Relaxed crystal structures

RaAg2SnSe4 (I222), relaxed in r2SCAN+rVV10:
{"group": "I222", "cell": {"a": 7.107, "b": 7.594, "c": 8.534}, "sites": [["Ag", "4i", 0, 0, 0.3239], ["Ra", "2b", 0.5, 0, 0], ["Sn", "2d", 0, 0.5, 0], ["Se", "8k", 0.2052, 0.3058, 0.1713]]}

RaAg2SnTe4 (I222), relaxed in r2SCAN+rVV10:
{"group": "I222", "cell": {"a": 7.563, "b": 8.19, "c": 8.966}, "sites": [["Ag", "4i", 0, 0, 0.3348], ["Ra", "2b", 0.5, 0, 0], ["Sn", "2d", 0, 0.5, 0], ["Te", "8k", 0.2119, 0.3038, 0.176]]}

RaAu2SnTe4 (I222), relaxed in r2SCAN+rVV10:
{"group": "I222", "cell": {"a": 7.345, "b": 8.554, "c": 9.014}, "sites": [["Au", "4i", 0, 0, 0.3361], ["Ra", "2b", 0.5, 0, 0], ["Sn", "2d", 0, 0.5, 0], ["Te", "8k", 0.2192, 0.313, 0.1778]]}

RaCu2SnTe4 (I222), relaxed in r2SCAN+rVV10:
{"group": "I222", "cell": {"a": 7.136, "b": 8.486, "c": 8.937}, "sites": [["Cu", "4i", 0, 0, 0.358], ["Ra", "2b", 0.5, 0, 0], ["Sn", "2d", 0, 0.5, 0], ["Te", "8k", 0.2337, 0.3178, 0.1776]]}

RaAg2SnTe4 (Ama2), relaxed in r2SCAN+rVV10:
{"group": "Ama2", "cell": {"a": 12.498, "b": 12.144, "c": 7.461}, "sites": [["Ra", "4a", 0, 0, 0], ["Sn", "4b", 0.25, 0.1456, 0.4007], ["Ag", "8c", 0.1342, 0.2787, 0.8969], ["Te", "8c", 0.0755, 0.2545, 0.2544], ["Te", "4b", 0.25, 0.9456, 0.2191], ["Te", "4b", 0.25, 0.0903, 0.7591]]}

RaAg2SnTe4 (C2221), relaxed in r2SCAN+rVV10:
{"group": "C222_1", "cell": {"a": 7.471, "b": 12.338, "c": 12.062}, "sites": [["Sn", "4a", 0.4585, 0, 0], ["Ra", "4b", 0, 0.2331, 0.25], ["Ag", "8c", 0.4726, 0.4021, 0.0726], ["Te", "8c", 0.6752, 0.182, 0.0184], ["Te", "8c", 0.2465, 0.9851, 0.1886]]}
